Relaxed structures from a DFT study of CCHCH2CCCH2CH2CHO adsorbed on Ru(0001)

They can include metastable forms and reference structures, such as a clean host or a free molecule. Learned potentials proposed many of the starting structures, and made any amorphous part.

A slab (C8H8ORu64), relaxed in rev-vdW-DF2 with the first 32 atoms held:
81
Lattice="10.8425 0 0 -5.4212 9.3898 0 0 0 22.5" pbc="T T F"
Ru 0 1.565 6
Ru 2.711 1.565 6
Ru 5.421 1.565 6
Ru 8.132 1.565 6
Ru -1.355 3.912 6
Ru 1.355 3.912 6
Ru 4.066 3.912 6
Ru 6.777 3.912 6
Ru -2.711 6.26 6
Ru 0 6.26 6
Ru 2.711 6.26 6
Ru 5.421 6.26 6
Ru -4.066 8.607 6
Ru -1.355 8.607 6
Ru 1.355 8.607 6
Ru 4.066 8.607 6
Ru 1.355 0.783 8.138
Ru 4.066 0.783 8.138
Ru 6.777 0.783 8.138
Ru 9.487 0.783 8.138
Ru 0 3.13 8.138
Ru 2.711 3.13 8.138
Ru 5.421 3.13 8.138
Ru 8.132 3.13 8.138
Ru -1.355 5.477 8.138
Ru 1.355 5.477 8.138
Ru 4.066 5.477 8.138
Ru 6.777 5.477 8.138
Ru -2.711 7.825 8.138
Ru 0 7.825 8.138
Ru 2.711 7.825 8.138
Ru 5.421 7.825 8.138
Ru 2.711 1.569 10.244
Ru -1.346 3.895 10.236
Ru -1.349 8.61 10.249
Ru -0.005 1.569 10.263
Ru 5.421 1.563 10.273
Ru 8.146 1.56 10.277
Ru 1.362 3.9 10.28
Ru 4.071 3.909 10.284
Ru 6.785 3.897 10.275
Ru -2.693 6.269 10.268
Ru 0.001 6.252 10.267
Ru 2.719 6.256 10.269
Ru 5.423 6.259 10.279
Ru -4.06 8.586 10.256
Ru 1.355 8.608 10.266
Ru 4.079 8.599 10.266
Ru 9.47 0.722 12.334
Ru 6.808 0.821 12.322
Ru 5.445 3.143 12.332
Ru -1.386 5.421 12.319
Ru 1.392 5.509 12.328
Ru 4.058 5.473 12.333
Ru 6.749 5.512 12.311
Ru 2.698 7.832 12.322
Ru 5.451 7.837 12.336
Ru 1.296 0.743 12.366
Ru 4.114 0.821 12.407
Ru 8.135 3.148 12.359
Ru 2.746 3.187 12.416
Ru -2.761 7.795 12.406
Ru 0.072 7.758 12.375
Ru 0.068 3.116 12.523
C -1.319 8.471 13.625
C 2.541 1.629 13.877
C 1.224 2.148 14.025
O -2.066 4.33 14.031
C -0.824 3.801 14.374
C 4.392 0.154 14.503
H -0.182 4.604 14.791
H 9.367 1.805 14.895
H 5.373 0.186 14.99
C 3.301 1.043 15.055
C -0.847 2.615 15.313
C 0.601 2.172 15.41
H 3.742 1.863 15.647
H 2.618 0.48 15.72
H 0.698 1.182 15.886
H 1.176 2.882 16.035
H -1.27 2.899 16.294

A slab (C8H8ORu64), relaxed in rev-vdW-DF2 with the first 32 atoms held:
81
Lattice="10.8425 0 0 -5.4212 9.3898 0 0 0 22.5" pbc="T T F"
Ru 0 1.565 6
Ru 2.711 1.565 6
Ru 5.421 1.565 6
Ru 8.132 1.565 6
Ru -1.355 3.912 6
Ru 1.355 3.912 6
Ru 4.066 3.912 6
Ru 6.777 3.912 6
Ru -2.711 6.26 6
Ru 0 6.26 6
Ru 2.711 6.26 6
Ru 5.421 6.26 6
Ru -4.066 8.607 6
Ru -1.355 8.607 6
Ru 1.355 8.607 6
Ru 4.066 8.607 6
Ru 1.355 0.783 8.138
Ru 4.066 0.783 8.138
Ru 6.777 0.783 8.138
Ru 9.487 0.783 8.138
Ru 0 3.13 8.138
Ru 2.711 3.13 8.138
Ru 5.421 3.13 8.138
Ru 8.132 3.13 8.138
Ru -1.355 5.477 8.138
Ru 1.355 5.477 8.138
Ru 4.066 5.477 8.138
Ru 6.777 5.477 8.138
Ru -2.711 7.825 8.138
Ru 0 7.825 8.138
Ru 2.711 7.825 8.138
Ru 5.421 7.825 8.138
Ru 1.353 3.897 10.232
Ru 1.367 8.616 10.236
Ru -0.003 1.569 10.284
Ru 2.724 1.561 10.277
Ru 5.419 1.566 10.275
Ru 8.146 1.565 10.281
Ru -1.352 3.922 10.268
Ru 4.07 3.908 10.266
Ru 6.79 3.912 10.267
Ru -2.699 6.248 10.259
Ru -0.001 6.252 10.262
Ru 2.7 6.252 10.252
Ru 5.44 6.259 10.268
Ru -4.067 8.605 10.28
Ru -1.352 8.609 10.277
Ru 4.061 8.611 10.256
Ru 1.393 0.833 12.317
Ru 4.084 0.805 12.34
Ru 6.744 0.811 12.316
Ru 5.427 3.145 12.337
Ru 8.149 3.107 12.33
Ru 0.003 3.158 12.337
Ru 2.713 3.15 12.322
Ru 4.093 5.443 12.316
Ru 2.699 7.856 12.336
Ru 9.528 0.792 12.371
Ru 6.681 5.443 12.395
Ru 1.394 5.485 12.375
Ru 0.007 7.841 12.376
Ru -2.715 7.899 12.384
Ru 5.384 7.874 12.351
Ru -1.321 5.491 12.533
C -2.867 6.207 13.638
C 0.994 6.477 14.111
C -0.389 6.64 14.084
O 4.619 8.886 14.072
C 3.346 8.342 14.308
H 3.831 6.238 14.634
C -2.678 7.213 14.601
H 2.696 9.119 14.761
C 3.287 7.071 15.135
C -1.286 7.196 15.173
H -3.513 7.617 15.182
C 1.823 6.699 15.355
H -0.942 8.195 15.494
H 1.755 5.771 15.952
H 1.343 7.491 15.963
H -1.261 6.539 16.068
H 3.793 7.229 16.107

A slab (C8H8ORu64), relaxed in rev-vdW-DF2 with the first 32 atoms held:
81
Lattice="10.8425 0 0 -5.4212 9.3898 0 0 0 22.5" pbc="T T F"
Ru 0 1.565 6
Ru 2.711 1.565 6
Ru 5.421 1.565 6
Ru 8.132 1.565 6
Ru -1.355 3.912 6
Ru 1.355 3.912 6
Ru 4.066 3.912 6
Ru 6.777 3.912 6
Ru -2.711 6.26 6
Ru 0 6.26 6
Ru 2.711 6.26 6
Ru 5.421 6.26 6
Ru -4.066 8.607 6
Ru -1.355 8.607 6
Ru 1.355 8.607 6
Ru 4.066 8.607 6
Ru 1.355 0.783 8.138
Ru 4.066 0.783 8.138
Ru 6.777 0.783 8.138
Ru 9.487 0.783 8.138
Ru 0 3.13 8.138
Ru 2.711 3.13 8.138
Ru 5.421 3.13 8.138
Ru 8.132 3.13 8.138
Ru -1.355 5.477 8.138
Ru 1.355 5.477 8.138
Ru 4.066 5.477 8.138
Ru 6.777 5.477 8.138
Ru -2.711 7.825 8.138
Ru 0 7.825 8.138
Ru 2.711 7.825 8.138
Ru 5.421 7.825 8.138
Ru 5.444 1.574 10.234
Ru 1.357 3.922 10.234
Ru 6.791 3.907 10.246
Ru 2.713 6.248 10.248
Ru 0.003 1.563 10.267
Ru 2.725 1.565 10.284
Ru 8.131 1.561 10.28
Ru -1.356 3.916 10.273
Ru 4.084 3.899 10.263
Ru 5.419 6.246 10.285
Ru -2.7 6.264 10.285
Ru 0.006 6.264 10.279
Ru -4.067 8.595 10.268
Ru -1.339 8.606 10.265
Ru 1.362 8.589 10.278
Ru 4.078 8.595 10.272
Ru 6.818 0.749 12.311
Ru 1.306 0.785 12.312
Ru 9.486 0.78 12.333
Ru -0.007 3.133 12.323
Ru -1.314 5.466 12.325
Ru 1.341 5.484 12.321
Ru 2.749 7.793 12.321
Ru 5.401 7.824 12.336
Ru 4.039 0.744 12.364
Ru 2.705 3.078 12.368
Ru 8.246 3.091 12.404
Ru 4.041 5.489 12.415
Ru 6.788 5.526 12.379
Ru -2.716 7.844 12.356
Ru 0.039 7.816 12.388
Ru 5.381 3.112 12.491
C 6.907 3.854 13.616
C 3.782 2.98 14.105
C 4.386 4.244 14.063
O -0.478 8.937 14.146
C -1.827 9.142 14.17
H -2.431 8.139 14.258
C 6.669 4.868 14.571
H 1.982 0.879 15.003
C 5.266 4.873 15.137
C 3.055 0.721 15.221
H 7.487 5.276 15.176
C 3.781 2.072 15.318
H 4.924 5.891 15.381
H 4.831 1.886 15.607
H 5.233 4.283 16.076
H 3.115 0.232 16.212
H 3.321 2.63 16.154

A slab (C8H8ORu64), relaxed in rev-vdW-DF2 with the first 32 atoms held:
81
Lattice="10.8425 0 0 -5.4212 9.3898 0 0 0 22.5" pbc="T T F"
Ru 0 1.565 6
Ru 2.711 1.565 6
Ru 5.421 1.565 6
Ru 8.132 1.565 6
Ru -1.355 3.912 6
Ru 1.355 3.912 6
Ru 4.066 3.912 6
Ru 6.777 3.912 6
Ru -2.711 6.26 6
Ru 0 6.26 6
Ru 2.711 6.26 6
Ru 5.421 6.26 6
Ru -4.066 8.607 6
Ru -1.355 8.607 6
Ru 1.355 8.607 6
Ru 4.066 8.607 6
Ru 1.355 0.783 8.138
Ru 4.066 0.783 8.138
Ru 6.777 0.783 8.138
Ru 9.487 0.783 8.138
Ru 0 3.13 8.138
Ru 2.711 3.13 8.138
Ru 5.421 3.13 8.138
Ru 8.132 3.13 8.138
Ru -1.355 5.477 8.138
Ru 1.355 5.477 8.138
Ru 4.066 5.477 8.138
Ru 6.777 5.477 8.138
Ru -2.711 7.825 8.138
Ru 0 7.825 8.138
Ru 2.711 7.825 8.138
Ru 5.421 7.825 8.138
Ru 2.713 6.242 10.244
Ru -4.059 8.622 10.235
Ru -0.007 1.558 10.269
Ru 2.707 1.565 10.293
Ru 5.418 1.563 10.271
Ru 8.146 1.555 10.257
Ru -1.348 3.905 10.261
Ru 1.355 3.909 10.277
Ru 4.066 3.913 10.26
Ru 6.78 3.903 10.267
Ru -2.706 6.262 10.275
Ru -0.003 6.265 10.27
Ru 5.427 6.275 10.253
Ru -1.348 8.608 10.278
Ru 1.349 8.61 10.27
Ru 4.074 8.613 10.262
Ru 4.042 0.745 12.332
Ru 1.328 0.765 12.344
Ru 0.01 3.126 12.326
Ru -1.361 5.472 12.333
Ru 1.304 5.493 12.313
Ru 4.023 5.459 12.345
Ru 6.828 5.462 12.319
Ru -2.729 7.83 12.325
Ru -0.016 7.814 12.336
Ru 6.711 0.753 12.384
Ru 2.691 3.141 12.364
Ru 5.404 3.155 12.356
Ru 8.132 3.227 12.384
Ru 2.686 7.798 12.368
Ru 5.412 7.773 12.389
Ru 9.508 0.726 12.532
C 8.123 1.72 13.629
C 4.225 7.495 14.065
C 3.541 8.713 14.079
H 2.97 3.488 14.217
C 3.826 4.326 14.168
O 5.051 3.759 14.278
C 7.354 1.062 14.601
H 6.594 1.594 15.182
H 2.409 5.611 15.157
C 2.642 9.253 15.175
C 3.468 5.326 15.275
H 5.415 6.245 15.33
C 4.365 6.576 15.269
H 1.944 8.471 15.526
H 8.668 0.178 16.052
H 4.157 7.155 16.187
H 3.579 4.816 16.252

A slab (C8H8ORu64), relaxed in rev-vdW-DF2 with the first 32 atoms held:
81
Lattice="10.8425 0 0 -5.4212 9.3898 0 0 0 22.5" pbc="T T F"
Ru 0 1.565 6
Ru 2.711 1.565 6
Ru 5.421 1.565 6
Ru 8.132 1.565 6
Ru -1.355 3.912 6
Ru 1.355 3.912 6
Ru 4.066 3.912 6
Ru 6.777 3.912 6
Ru -2.711 6.26 6
Ru 0 6.26 6
Ru 2.711 6.26 6
Ru 5.421 6.26 6
Ru -4.066 8.607 6
Ru -1.355 8.607 6
Ru 1.355 8.607 6
Ru 4.066 8.607 6
Ru 1.355 0.783 8.138
Ru 4.066 0.783 8.138
Ru 6.777 0.783 8.138
Ru 9.487 0.783 8.138
Ru 0 3.13 8.138
Ru 2.711 3.13 8.138
Ru 5.421 3.13 8.138
Ru 8.132 3.13 8.138
Ru -1.355 5.477 8.138
Ru 1.355 5.477 8.138
Ru 4.066 5.477 8.138
Ru 6.777 5.477 8.138
Ru -2.711 7.825 8.138
Ru 0 7.825 8.138
Ru 2.711 7.825 8.138
Ru 5.421 7.825 8.138
Ru -1.357 3.898 10.235
Ru 2.723 6.27 10.232
Ru 2.721 1.55 10.268
Ru -0.006 1.568 10.256
Ru 5.428 1.554 10.266
Ru 8.139 1.553 10.281
Ru 1.357 3.926 10.252
Ru 4.072 3.912 10.266
Ru 6.774 3.914 10.275
Ru -2.71 6.256 10.277
Ru 0.007 6.265 10.262
Ru 5.432 6.251 10.277
Ru -4.064 8.61 10.28
Ru -1.339 8.603 10.259
Ru 1.349 8.6 10.268
Ru 4.061 8.608 10.283
Ru 6.805 0.78 12.33
Ru -0.033 3.125 12.335
Ru 2.753 3.124 12.316
Ru 5.411 3.117 12.336
Ru 8.091 3.144 12.316
Ru 4.05 5.465 12.322
Ru 6.766 5.45 12.34
Ru 2.688 7.809 12.336
Ru 5.396 7.768 12.317
Ru 9.499 0.743 12.371
Ru 1.294 0.791 12.35
Ru 4.048 0.883 12.394
Ru 1.368 5.441 12.375
Ru -1.365 5.463 12.376
Ru -2.777 7.792 12.384
Ru 0.005 7.788 12.533
C -1.389 8.769 13.638
O 0.034 0.946 14.072
C 0.308 5.291 14.112
C -0.525 6.407 14.084
C -0.13 2.322 14.307
H 1.936 2.954 14.633
C -2.166 8.102 14.601
H -1.127 2.497 14.759
C 0.942 3.008 15.133
C -1.455 6.906 15.172
H -2.934 8.624 15.181
C 0.532 4.462 15.355
H -2.148 6.108 15.493
H 1.305 4.984 15.949
H -0.391 4.481 15.966
H 1.058 2.49 16.106
H -0.874 7.213 16.068
